Relaxed point defects in Ba3InScO5Cu2Te2 (Cmce)

Each is one defect in a periodic cell, named by the atoms that it adds and removes. Nearby atoms may have rearranged, and its site needn't be the most stable one. Unless it was free, the lattice is the bulk crystal's, which may come from another functional.

Te in place of one Ba atom (Ba23Cu16In8O40Sc8Te17, charge +2), loosely relaxed in r2SCAN:
112
Lattice="12.0574 0 0 0 0 12.0579 3.0144 -14.5724 0" pbc="T T T"
O 4.499 -9.561 0.032
O 7.571 -9.521 0.031
O 10.54 -9.516 0.033
O 13.613 -9.549 0.027
Cu 4.572 0.001 0.061
O 3.022 -7.273 1.429
Te 2.986 -1.652 1.373
Te 3.051 -13.072 1.536
Te 9.087 -13.048 1.548
Ba 6.044 -11.264 1.527
Ba 12.086 -11.259 1.514
Sc 9.055 -9.269 1.536
Sc 3.028 -9.239 1.526
O 9.046 -7.316 1.501
In 3.008 -5.197 1.531
In 9.033 -5.225 1.481
Ba 6.032 -3.246 1.514
Ba 12.015 -3.237 1.518
Te 8.992 -1.519 1.463
Ba 6.091 -7.355 1.574
Ba 12.006 -7.348 1.577
Cu 4.384 -0.02 2.865
Cu 13.504 -14.569 2.991
O 4.53 -9.505 3.009
O 7.543 -9.523 3.01
O 10.574 -9.519 3.005
O 13.591 -9.504 3.011
O 1.461 -5.009 2.967
O 4.544 -5.003 2.982
O 7.528 -5.008 3.011
O 10.537 -5.007 3.015
Cu 1.665 -0.074 2.97
Cu 7.593 0.001 3.13
Te 6.066 -13.052 4.538
Te 12.104 -12.985 4.545
Ba 3.049 -11.255 4.517
Ba 9.059 -11.236 4.515
Sc 6.043 -9.267 4.496
Sc 12.072 -9.275 4.497
Ba 3.019 -7.349 4.499
O 6.034 -7.316 4.518
Ba 9.046 -7.256 4.508
O 12.073 -7.32 4.517
Ba 2.989 -3.268 4.508
Ba 9.024 -3.276 4.523
Te 5.948 -1.519 4.501
Te 12.054 -1.521 4.5
In 6.035 -5.228 4.557
In 12.033 -5.23 4.553
Cu 10.511 -14.552 5.909
O 4.558 -9.516 5.999
O 7.509 -9.537 6.005
O 10.601 -9.527 6.01
O 13.558 -9.522 5.997
Cu 13.603 -14.563 6.061
O 1.497 -5.02 6.109
O 4.501 -5.025 6.107
O 7.556 -5.006 6.065
O 10.504 -5.019 6.058
Cu 1.559 -0.015 6.066
Cu 4.466 -0.022 6.17
Te 9.077 -13.015 7.539
Ba 6.037 -11.276 7.541
In 9.052 -9.359 7.502
In 3.026 -9.336 7.504
Ba 6.091 -7.41 7.484
Ba 12.005 -7.408 7.484
O 9.035 -7.252 7.541
Sc 2.999 -5.288 7.455
Sc 9.031 -5.309 7.529
Ba 6.029 -3.25 7.52
Ba 12.01 -3.244 7.51
Te 8.994 -1.47 7.538
Te 3.059 -13.029 7.556
Ba 12.089 -11.274 7.555
O 3.007 -7.219 7.605
Te 2.973 -1.632 7.594
Cu 7.505 -14.563 8.956
O 7.471 -5.024 9.026
O 10.584 -5.021 9.026
O 4.526 -9.556 9.052
O 13.587 -9.554 9.059
O 7.546 -9.517 9.057
O 10.563 -9.516 9.051
Cu 1.549 -0.008 9.093
Cu 10.601 -0.009 9.089
O 1.696 -4.827 9.233
O 4.298 -4.831 9.236
Cu 7.427 -0.018 9.184
Ba 3.023 -7.544 10.54
Ba 9.045 -7.408 10.538
O 5.957 -7.213 10.548
O 12.121 -7.213 10.545
Sc 6.113 -5.282 10.521
Sc 11.944 -5.282 10.52
Te 2.997 -3.948 10.506
Ba 9.015 -3.266 10.518
Te 5.887 -1.63 10.526
Te 12.1 -1.627 10.52
Te 6.076 -13.034 10.578
Te 12.082 -13.048 10.578
Ba 3.034 -11.325 10.572
Ba 9.066 -11.271 10.576
In 6.033 -9.331 10.591
In 12.071 -9.331 10.59
O 1.694 -4.823 11.811
O 4.307 -4.817 11.812
Cu 7.396 -0.012 11.912
O 7.446 -5.019 12.041
O 10.612 -5.016 12.039
Cu 10.633 -0.064 12.014
Cu 1.468 0.001 12

Te in place of one Ba atom (Ba23Cu16In8O40Sc8Te17, charge -2), loosely relaxed in r2SCAN:
112
Lattice="12.0574 0 0 0 0 12.0579 3.0144 -14.5724 0" pbc="T T T"
O 13.565 -9.68 0.023
O 4.468 -9.565 0.026
O 7.55 -9.529 0.033
O 10.517 -9.509 0.033
Cu 7.613 0 0.042
O 2.803 -7.374 1.292
Te 9.023 -12.938 1.411
Te 2.989 -13.087 1.528
Ba 5.983 -11.207 1.519
Ba 12.044 -11.226 1.526
Sc 2.969 -9.269 1.505
Sc 9.034 -9.268 1.546
Ba 6.045 -7.297 1.506
Ba 12.051 -7.233 1.524
In 3.001 -5.291 1.489
In 9.027 -5.225 1.481
Ba 5.965 -3.364 1.537
Ba 12.111 -3.364 1.516
Te 9.09 -1.642 1.475
Te 2.979 -1.505 1.466
O 9.009 -7.321 1.564
Cu 10.743 -14.41 2.683
Cu 7.323 -14.3 2.78
O 4.556 -5.651 2.868
O 1.413 -5.233 2.92
O 7.533 -9.637 2.998
O 10.533 -9.584 3.015
O 13.526 -9.573 3.007
O 4.506 -9.487 2.997
O 10.522 -4.97 3.031
O 7.534 -4.946 3.008
Cu 10.617 -0.102 3.126
Cu 1.546 -0.017 3.074
Te 12.041 -13.114 4.541
Te 5.964 -12.92 4.519
Ba 9.032 -11.268 4.498
Ba 2.995 -11.163 4.507
Sc 6.048 -9.269 4.49
Sc 12.025 -9.24 4.49
O 6.319 -7.37 4.501
O 11.958 -7.314 4.502
Ba 2.963 -7.163 4.485
Ba 9.053 -7.191 4.51
Ba 8.991 -3.311 4.539
Te 4.284 -3.022 4.527
Te 12.189 -1.7 4.513
Te 6.076 -0.937 4.518
In 5.955 -5.304 4.55
In 12.096 -5.198 4.553
Cu 10.691 -0.111 5.949
Cu 4.503 -14.571 5.955
O 7.501 -9.647 5.999
O 10.563 -9.584 5.983
O 13.504 -9.561 5.995
O 4.528 -9.477 6.01
O 1.455 -5.25 6.148
O 7.551 -4.964 6.071
O 10.498 -4.986 6.052
O 4.513 -5.667 6.189
Cu 7.335 -14.305 6.256
Cu 10.671 -14.404 6.364
Te 2.996 -13.051 7.522
Ba 5.979 -11.22 7.522
Ba 12.051 -11.228 7.52
In 2.977 -9.336 7.517
In 9.031 -9.343 7.485
Ba 6.041 -7.331 7.529
O 8.999 -7.251 7.499
Ba 12.051 -7.286 7.522
Sc 2.996 -5.397 7.535
Sc 9.02 -5.301 7.542
Ba 5.971 -3.368 7.509
Ba 12.113 -3.371 7.524
Te 9.013 -12.89 7.63
Te 9.091 -1.603 7.551
Te 2.977 -1.456 7.584
O 2.78 -7.307 7.826
O 4.498 -9.584 9.043
O 7.526 -9.534 9.045
O 10.538 -9.506 9.042
O 10.54 -5.054 9.04
O 4.508 -4.989 9.05
O 7.52 -5.021 9.043
Cu 7.585 0.001 8.993
Cu 13.529 -14.564 9.085
Cu 7.472 -14.512 9.098
O 13.535 -9.695 9.055
O 1.487 -4.95 9.075
Cu 4.569 -14.566 9.178
Te 12.027 -12.991 10.549
O 6.005 -7.257 10.539
Ba 9.025 -7.286 10.537
O 12.126 -7.256 10.541
Sc 6 -5.312 10.517
Sc 12.074 -5.304 10.52
Ba 9.039 -3.382 10.531
Ba 3.011 -3.322 10.528
Te 12.023 -1.559 10.547
Te 6.053 -1.492 10.546
Te 6.023 -12.874 10.554
Ba 2.994 -11.282 10.557
Ba 9.035 -11.169 10.569
In 6.002 -9.345 10.58
In 12.058 -9.34 10.583
Ba 2.998 -7.305 10.56
Cu 4.57 -14.568 11.928
Cu 7.418 -14.566 11.995
O 10.568 -5.055 12.026
O 1.48 -4.966 12.007
O 4.531 -4.981 12.01
O 7.497 -5.027 12.013
Cu 10.504 -0.006 12.013

Te in place of one Ba atom (Ba23Cu16In8O40Sc8Te17, charge -4), relaxed in r2SCAN:
112
Lattice="12.0574 0 0 0 0 12.0579 3.0144 -14.5724 0" pbc="T T T"
O 13.563 -9.689 0.037
O 7.567 -9.564 0.025
O 4.491 -9.548 0.032
O 10.511 -9.537 0.022
O 4.601 -4.989 0.042
Cu 7.473 -0.001 0.059
O 2.739 -7.36 1.176
Te 3.016 -1.202 1.316
Ba 6.14 -7.296 1.39
Te 9.149 -1.527 1.444
Te 9.037 -12.949 1.492
Ba 6 -11.218 1.537
Ba 12.046 -11.217 1.536
Sc 9.043 -9.259 1.543
Sc 2.989 -9.226 1.524
O 9.026 -7.303 1.492
Ba 12.052 -7.287 1.492
In 9.023 -5.188 1.472
Ba 5.995 -3.188 1.527
Te 2.974 -12.979 1.559
Ba 12.205 -3.392 1.576
In 3.088 -5.32 1.717
Cu 10.765 -14.454 2.864
O 1.222 -5.512 2.914
O 7.538 -9.566 3.002
O 10.524 -9.567 3.017
O 4.518 -9.538 3.013
O 13.53 -9.473 3.036
O 4.563 -6.288 2.966
O 7.443 -4.965 2.952
Cu 4.556 -14.518 3.072
Cu 7.446 -14.43 3.073
O 10.453 -4.961 3.054
Cu 10.579 -0.004 3.154
Te 3.641 -3.453 3.907
Te 12.121 -12.883 4.528
Ba 9.022 -11.285 4.51
Ba 3.014 -11.131 4.525
Sc 11.993 -9.277 4.531
Sc 6.052 -9.233 4.506
Ba 9.009 -7.151 4.501
In 5.784 -5.339 4.475
Ba 8.958 -3.288 4.493
Te 12.153 -1.598 4.502
Te 6.215 -1.162 4.523
Te 5.965 -12.883 4.552
Ba 2.856 -7.192 4.648
In 12.047 -5.261 4.583
O 11.834 -7.367 4.683
O 6.395 -7.367 4.757
Cu 10.588 -0.03 5.886
Cu 4.56 -14.568 5.977
Cu 7.455 -14.498 5.974
O 7.502 -9.703 6.013
O 10.549 -9.672 6.022
O 4.519 -9.452 6.035
O 13.505 -9.541 6.04
O 7.554 -4.941 6.03
O 10.474 -4.942 6.05
Cu 10.737 -14.394 6.167
O 1.386 -5.297 6.225
O 4.555 -5.551 6.325
Ba 5.933 -3.407 7.381
Te 3.003 -13.079 7.548
Ba 5.992 -11.228 7.53
In 9.025 -9.345 7.489
Ba 6.046 -7.32 7.518
O 9.008 -7.242 7.486
Sc 9.001 -5.275 7.516
Ba 12.109 -3.365 7.509
Te 9.106 -1.575 7.495
Te 3.032 -1.539 7.469
Te 8.997 -12.984 7.584
Ba 12.038 -11.269 7.563
In 2.976 -9.325 7.562
Ba 12.027 -7.282 7.561
Sc 2.975 -5.362 7.587
O 2.793 -7.287 7.837
Cu 10.638 -14.557 8.901
O 7.512 -4.983 9.01
O 10.534 -5.045 9.045
Cu 7.401 -14.567 9.089
O 13.528 -9.692 9.075
O 4.507 -9.579 9.057
O 7.544 -9.528 9.053
O 10.535 -9.492 9.058
O 4.488 -4.979 9.128
O 1.492 -4.911 9.115
Cu 1.653 -0.008 9.085
Cu 10.5 -0.001 9.092
Te 6.094 -1.529 10.44
Te 6.029 -12.847 10.529
Ba 9.05 -7.265 10.519
O 6.052 -7.232 10.548
Sc 6.018 -5.268 10.528
Ba 9.064 -3.341 10.509
Te 12.088 -1.559 10.496
Te 12.022 -13.037 10.592
Ba 2.998 -11.262 10.583
Ba 9.051 -11.21 10.554
In 6.017 -9.333 10.576
In 12.065 -9.327 10.596
Ba 3.02 -7.201 10.612
O 12.109 -7.235 10.57
Sc 12.097 -5.269 10.565
Ba 3.041 -3.314 10.602
Cu 7.669 -14.469 11.833
Cu 4.41 -14.396 11.901
Cu 13.709 -14.558 11.993
O 7.549 -4.974 11.974
O 10.592 -4.983 12.04
O 1.511 -4.937 12.028

Te in place of one Ba atom (Ba23Cu16In8O40Sc8Te17, charge -3, atomic moments summing to 0.6 μB), loosely relaxed in r2SCAN:
112
Lattice="12.0574 0 0 0 0 12.0579 3.0144 -14.5724 0" pbc="T T T"
O 13.557 -9.698 0.041
O 4.476 -9.562 0.049
O 7.551 -9.546 0.05
O 10.515 -9.514 0.042
Cu 7.419 0.001 0.067
O 2.744 -7.378 1.23
Te 3.009 -1.377 1.323
Te 9.099 -1.567 1.406
Te 9.021 -12.921 1.514
Sc 2.965 -9.256 1.519
Ba 6.089 -7.317 1.476
O 9.009 -7.308 1.527
Ba 12.041 -7.231 1.521
In 3.023 -5.308 1.524
In 9.027 -5.202 1.456
Ba 5.966 -3.305 1.525
Ba 12.142 -3.347 1.501
Te 2.976 -13.04 1.619
Ba 5.987 -11.219 1.565
Ba 12.044 -11.221 1.557
Sc 9.039 -9.261 1.554
Cu 10.827 -14.384 2.779
O 4.551 -5.885 2.86
O 1.364 -5.29 2.884
Cu 7.349 -14.404 2.966
O 7.54 -9.61 3.016
O 10.524 -9.573 3.027
O 4.506 -9.477 3.021
O 13.53 -9.536 3.03
O 10.517 -4.975 3.008
O 7.508 -4.949 2.972
Cu 1.644 -0.01 3.061
Cu 10.509 -0.09 3.154
Te 3.91 -3.248 4.385
Te 6.19 -1.096 4.416
Ba 9.034 -11.27 4.542
Ba 3.002 -11.15 4.544
Sc 6.055 -9.254 4.51
Sc 12.014 -9.255 4.512
O 11.931 -7.329 4.53
Ba 2.943 -7.198 4.529
Ba 9.037 -7.167 4.504
In 5.883 -5.306 4.518
In 12.091 -5.218 4.541
Ba 9.009 -3.303 4.483
Te 12.188 -1.659 4.454
Te 12.094 -12.974 4.587
Te 5.974 -12.938 4.602
O 6.351 -7.366 4.584
Cu 10.705 -0.083 5.886
Cu 4.394 -14.566 6.036
O 7.495 -9.669 6.028
O 10.556 -9.593 6.013
O 4.525 -9.469 6.036
O 13.5 -9.542 6.024
O 7.556 -4.95 6.029
O 10.495 -4.973 6.03
Cu 7.625 -14.429 6.061
O 1.428 -5.295 6.159
Cu 10.562 -14.389 6.265
O 4.533 -5.721 6.257
Ba 5.921 -3.388 7.376
In 9.025 -9.342 7.504
Ba 6.065 -7.351 7.528
Ba 12.033 -7.278 7.523
O 9 -7.244 7.492
Sc 2.99 -5.409 7.541
Sc 9.013 -5.286 7.516
Ba 12.129 -3.363 7.476
Te 9.086 -1.572 7.461
Te 3.042 -1.433 7.476
Te 2.966 -13.038 7.584
Ba 5.983 -11.238 7.56
Ba 12.032 -11.238 7.562
In 2.971 -9.336 7.551
Te 9.005 -12.924 7.692
O 2.745 -7.311 7.859
Cu 10.692 -14.57 8.974
O 7.513 -5.006 9.008
O 10.541 -5.04 9.023
Cu 4.664 -14.556 9.097
Cu 13.433 -14.569 9.089
O 13.531 -9.709 9.083
O 4.498 -9.579 9.068
O 7.534 -9.535 9.071
O 10.529 -9.495 9.067
O 4.499 -4.991 9.062
O 1.485 -4.922 9.071
Cu 7.395 -14.558 9.176
Ba 9.042 -7.279 10.527
Sc 6.008 -5.286 10.503
Sc 12.087 -5.289 10.515
Ba 9.043 -3.355 10.491
Ba 3.033 -3.306 10.509
Te 6.08 -1.545 10.454
Te 12.054 -1.549 10.456
Te 12.018 -13.025 10.631
Te 6.013 -12.87 10.612
Ba 2.989 -11.28 10.598
Ba 9.036 -11.188 10.597
In 6.005 -9.342 10.597
In 12.06 -9.333 10.601
Ba 3.008 -7.267 10.577
O 6.028 -7.243 10.561
O 12.12 -7.245 10.552
Cu 7.66 -14.501 11.919
Cu 13.705 -14.566 12.006
Cu 4.384 -14.482 11.964
O 4.543 -4.964 12.029
O 7.515 -4.996 11.981
O 10.577 -5.016 12.007
O 1.499 -4.939 11.998

Te in place of one Cu atom (Ba24Cu15In8O40Sc8Te17, charge +1), relaxed in r2SCAN:
112
Lattice="12.0574 0 0 0 0 12.0579 3.0144 -14.5724 0" pbc="T T T"
O 1.467 -5.013 0.009
O 4.558 -5.017 0.008
Cu 10.663 -14.559 0.059
Te 5.304 -14.15 0.271
Cu 4.838 -0.399 0.565
Te 2.812 -13.182 1.462
Te 9.056 -12.947 1.462
Ba 12.041 -11.178 1.46
Ba 6.037 -11.096 1.464
Sc 3.002 -9.228 1.49
Sc 9.056 -9.236 1.49
O 3.001 -7.297 1.499
O 9.091 -7.309 1.503
Ba 6.029 -7.233 1.494
Ba 12.066 -7.224 1.509
In 3.018 -5.205 1.517
In 9.065 -5.232 1.486
Ba 12.057 -3.323 1.538
Ba 6.098 -3.409 1.563
Te 9.052 -1.571 1.586
Te 3.154 -1.855 1.893
O 10.551 -9.557 2.971
O 4.516 -9.522 2.961
O 7.538 -9.502 2.964
O 13.563 -9.546 2.974
O 7.573 -5.055 3.049
O 10.565 -5 3.026
Cu 1.374 -0.113 3.036
Cu 7.407 -0.044 2.968
O 4.533 -5.063 3.072
O 1.518 -5.023 3.069
Cu 7.784 -14.557 3.156
Cu 10.615 -0.106 3.177
Te 5.988 -13.068 4.362
Te 12.021 -13.044 4.401
Ba 3.003 -11.203 4.441
Ba 9.027 -11.193 4.447
Sc 6.027 -9.218 4.437
Sc 12.048 -9.251 4.463
Ba 3.017 -7.261 4.508
O 6.045 -7.299 4.493
O 12.034 -7.319 4.482
Ba 9.04 -7.245 4.497
In 6.039 -5.226 4.593
In 12.053 -5.239 4.581
Ba 9.06 -3.335 4.574
Ba 3.028 -3.423 4.72
Te 6.085 -1.584 4.656
Te 12.087 -1.604 4.673
O 4.504 -9.482 5.913
O 7.511 -9.52 5.914
O 10.564 -9.549 5.95
O 13.529 -9.541 5.954
Cu 4.381 -0.011 5.981
Cu 10.395 -0.016 5.979
Cu 10.689 -14.558 6.067
Cu 4.655 -14.537 6.079
O 1.508 -5.084 6.128
O 4.511 -5.079 6.142
O 7.553 -4.997 6.089
O 10.514 -5.032 6.079
Ba 5.987 -11.152 7.309
Te 2.933 -13 7.382
Te 9.026 -12.995 7.379
Ba 12.034 -11.234 7.47
In 2.987 -9.33 7.474
In 9.032 -9.324 7.454
Ba 6.012 -7.286 7.538
Ba 12.036 -7.297 7.544
O 9.021 -7.248 7.512
O 2.988 -7.258 7.626
Sc 2.995 -5.326 7.635
Sc 9.03 -5.315 7.573
Ba 6.023 -3.352 7.611
Ba 12.031 -3.368 7.602
Te 3.027 -1.536 7.635
Te 9.031 -1.541 7.619
Cu 1.206 -0.099 8.843
Cu 4.71 -0.012 8.921
Cu 10.405 -14.556 8.987
O 4.506 -9.579 8.975
O 13.538 -9.586 9.012
O 7.512 -9.53 8.963
O 10.542 -9.528 8.999
Cu 13.629 -14.55 9.065
O 10.526 -5.067 9.06
O 1.505 -4.997 9.095
O 4.49 -4.991 9.102
O 7.513 -5.039 9.06
Te 6.059 -12.845 10.035
Te 11.993 -13.007 10.454
Ba 2.981 -11.246 10.487
Ba 9.045 -11.201 10.483
In 6.013 -9.341 10.513
In 12.049 -9.323 10.55
O 5.976 -7.256 10.507
Ba 9.027 -7.294 10.526
O 12.069 -7.242 10.547
Sc 6.004 -5.319 10.541
Sc 12.046 -5.296 10.545
Ba 2.998 -7.296 10.56
Ba 9.017 -3.363 10.563
Ba 2.99 -3.309 10.621
Te 11.994 -1.609 10.557
Te 6.008 -1.501 10.642
Cu 10.347 -0.098 11.899
O 4.467 -9.553 12.03
O 10.516 -9.551 12.049
O 7.57 -9.499 12.028
O 7.503 -5.076 12.046
O 10.583 -5.005 12.045
O 13.595 -9.556 12.054

Te in place of one Sc atom (Ba24Cu16In8O40Sc7Te17, charge +1), loosely relaxed in r2SCAN:
112
Lattice="12.0574 0 0 0 0 12.0579 3.0144 -14.5724 0" pbc="T T T"
O 7.58 -9.562 0.039
O 10.533 -9.572 0.043
O 4.504 -9.539 0.035
O 13.604 -9.54 0.032
Cu 4.479 -0.004 0.052
Cu 10.511 -0.002 0.052
Te 9.082 -13.062 1.508
Te 3.059 -13.044 1.502
Ba 12.083 -11.257 1.524
Ba 6.048 -11.248 1.523
Sc 3.026 -9.262 1.536
Sc 9.056 -9.277 1.534
O 3.017 -7.311 1.516
Ba 6.05 -7.297 1.518
O 9.05 -7.326 1.517
Ba 12.039 -7.293 1.515
In 3.004 -5.219 1.469
In 9.033 -5.236 1.464
Ba 6.004 -3.31 1.487
Ba 12.038 -3.309 1.495
Te 2.974 -1.569 1.513
Te 9.009 -1.561 1.502
O 7.554 -9.567 3.014
O 10.563 -9.574 3.008
O 4.534 -9.538 3.012
O 13.58 -9.545 3.014
O 1.504 -4.999 3.027
O 4.5 -4.995 3.034
O 7.534 -4.988 2.989
O 10.524 -4.983 2.996
Cu 4.515 -0.001 2.973
Cu 10.568 0.001 2.96
Cu 1.529 -0.007 3.082
Cu 7.571 -0.013 3.075
O 6.102 -7.328 4.438
O 11.993 -7.328 4.429
Te 6.065 -13.014 4.528
Te 12.109 -13.04 4.538
Ba 9.066 -11.251 4.505
Ba 3.034 -11.213 4.508
Sc 6.049 -9.263 4.483
Sc 12.058 -9.261 4.481
Ba 3.015 -7.265 4.461
Ba 9.042 -7.291 4.493
In 6.059 -5.253 4.514
In 12.006 -5.253 4.513
Ba 2.994 -3.319 4.536
Ba 9.023 -3.31 4.533
Te 5.986 -1.569 4.519
Te 12.033 -1.568 4.525
Cu 10.501 -14.557 5.974
Cu 4.447 -14.494 5.971
O 4.548 -9.452 6.008
O 7.517 -9.546 5.99
O 10.588 -9.532 5.991
O 13.559 -9.451 6.002
Cu 7.592 -14.556 6.076
O 1.494 -5.198 6.055
O 4.508 -5.205 6.051
O 7.539 -5.003 6.065
O 10.517 -5.015 6.061
Cu 10.602 -0.006 6.087
Te 3.026 -12.955 7.545
Te 9.094 -12.966 7.533
Ba 6.041 -11.233 7.525
Ba 12.077 -11.215 7.52
In 3.022 -9.287 7.501
In 9.049 -9.347 7.498
Ba 6.082 -7.325 7.54
Ba 11.998 -7.321 7.541
O 9.032 -7.247 7.548
Ba 6.016 -3.32 7.534
Ba 12.021 -3.32 7.534
Te 8.998 -1.523 7.527
Te 2.965 -1.433 7.533
O 3.004 -7.076 7.555
Sc 9.028 -5.301 7.56
Te 3.004 -5.181 7.586
Cu 13.552 -14.552 8.985
Cu 7.538 -14.497 8.997
O 4.519 -9.458 9.031
O 7.542 -9.547 9.045
O 10.562 -9.541 9.042
O 13.586 -9.455 9.037
O 1.508 -5.213 9.044
O 4.494 -5.218 9.048
O 7.499 -5.004 9.03
O 10.553 -5.006 9.033
Cu 10.523 -14.567 9.095
Cu 4.482 -14.537 9.103
Te 12.093 -13.001 10.538
Ba 9.016 -3.317 10.527
Te 5.975 -1.53 10.543
Te 12.018 -1.533 10.543
Te 6.053 -12.975 10.553
Ba 9.061 -11.259 10.568
Ba 3.032 -11.226 10.567
In 6.042 -9.348 10.592
In 12.06 -9.343 10.592
Ba 9.041 -7.359 10.555
Ba 3.013 -7.322 10.603
O 6.095 -7.261 10.612
O 11.985 -7.258 10.612
Sc 6.059 -5.331 10.565
Sc 12.004 -5.329 10.564
Ba 2.994 -3.299 10.554
Cu 4.563 -14.569 11.998
O 1.472 -5 12.006
O 4.528 -5.001 12.001
O 7.501 -5.003 12.022
O 10.557 -5.002 12.017
Cu 7.573 0.001 11.998

Te in place of one Sc atom (Ba24Cu16In8O40Sc7Te17, charge -1), loosely relaxed in r2SCAN:
112
Lattice="12.0574 0 0 0 0 12.0579 3.0144 -14.5724 0" pbc="T T T"
O 7.554 -9.605 0.003
O 10.483 -9.616 -0.001
O 7.521 -4.976 0.002
Cu 4.653 -14.557 0.098
Cu 10.695 -14.557 0.079
Te 8.998 -13.045 1.439
Te 2.951 -12.944 1.363
O 3.159 -7.369 1.425
O 8.968 -7.355 1.424
In 3.097 -5.264 1.424
Ba 6.013 -11.267 1.463
Ba 12.027 -11.213 1.472
Sc 3.027 -9.305 1.485
Sc 9.029 -9.293 1.503
Ba 6.062 -7.329 1.515
In 9.029 -5.255 1.458
Ba 12.061 -7.203 1.574
Ba 12.099 -3.377 1.605
Ba 6.075 -3.283 1.572
Te 3.063 -1.526 1.628
Te 9.119 -1.514 1.623
Cu 4.378 -14.474 2.873
O 1.651 -5.18 2.893
O 10.484 -5.133 2.939
O 4.518 -9.585 2.98
O 7.515 -9.582 2.965
O 10.536 -9.533 2.981
O 13.561 -9.504 2.984
Cu 7.407 -0.015 2.974
Cu 13.668 -14.392 3.062
O 4.556 -4.954 3.063
O 7.574 -4.972 3.052
Cu 7.679 -14.555 3.151
Te 5.988 -12.949 4.408
Te 11.969 -12.946 4.44
Ba 3.005 -7.285 4.4
O 6.087 -7.34 4.39
O 11.968 -7.275 4.407
Ba 2.985 -11.209 4.471
Ba 9.017 -11.197 4.463
Sc 6.034 -9.271 4.459
Sc 12.039 -9.197 4.461
Ba 9.115 -7.199 4.5
In 6.073 -5.258 4.546
In 12.069 -5.09 4.577
Ba 2.937 -3.42 4.55
Ba 9.145 -3.38 4.58
Te 6.084 -1.566 4.641
Te 12.096 -1.317 4.6
Cu 7.393 -14.557 5.886
Cu 13.399 -14.487 5.978
O 7.484 -9.552 5.98
O 4.518 -9.469 5.972
O 10.551 -9.47 5.983
O 13.539 -9.428 5.985
Cu 10.691 -14.552 6.081
Cu 4.644 -14.437 6.09
O 4.527 -5.257 6.08
O 7.517 -5.026 6.123
O 1.689 -5.715 6.235
O 10.384 -5.228 6.205
Te 8.995 -12.994 7.409
Te 2.935 -12.937 7.458
Ba 5.979 -11.262 7.468
Ba 12.03 -11.196 7.482
In 9.005 -9.367 7.498
In 3.008 -9.264 7.489
Ba 6.066 -7.334 7.541
Ba 11.939 -7.321 7.516
Ba 12.045 -3.409 7.483
Te 3.019 -5.27 7.602
Ba 6.032 -3.334 7.595
Te 9.104 -1.53 7.616
Te 3.04 -1.449 7.591
O 8.932 -7.294 7.731
Sc 8.996 -5.342 7.65
O 3.315 -7.15 7.874
Cu 4.352 -14.556 8.924
Cu 10.402 -14.571 8.92
O 7.499 -9.652 9.022
O 4.509 -9.584 9.008
O 10.529 -9.598 9.032
O 13.543 -9.456 9.009
Cu 13.708 -14.556 9.098
Cu 7.66 -14.508 9.094
O 1.501 -5.261 9.058
O 10.562 -4.97 9.075
O 7.517 -4.926 9.12
O 4.583 -5.074 9.155
Te 12.01 -13.026 10.442
Te 5.958 -13.021 10.462
Ba 9.015 -11.303 10.515
Ba 2.966 -11.235 10.481
In 6.016 -9.373 10.557
In 12.028 -9.338 10.574
Ba 9.036 -7.395 10.577
Ba 3.004 -7.327 10.603
O 6.1 -7.281 10.594
O 11.922 -7.265 10.626
Sc 6.082 -5.329 10.587
Sc 12.016 -5.33 10.573
Ba 3.033 -3.304 10.575
Ba 9.08 -3.295 10.593
Te 6.071 -1.503 10.628
Te 12.121 -1.539 10.626
O 4.482 -9.608 12.041
O 1.511 -5.009 11.965
O 4.603 -4.95 12.044
O 10.601 -4.97 12.038
Cu 4.379 -0.003 12
Cu 10.415 -0.003 11.984
O 13.584 -9.546 12.052
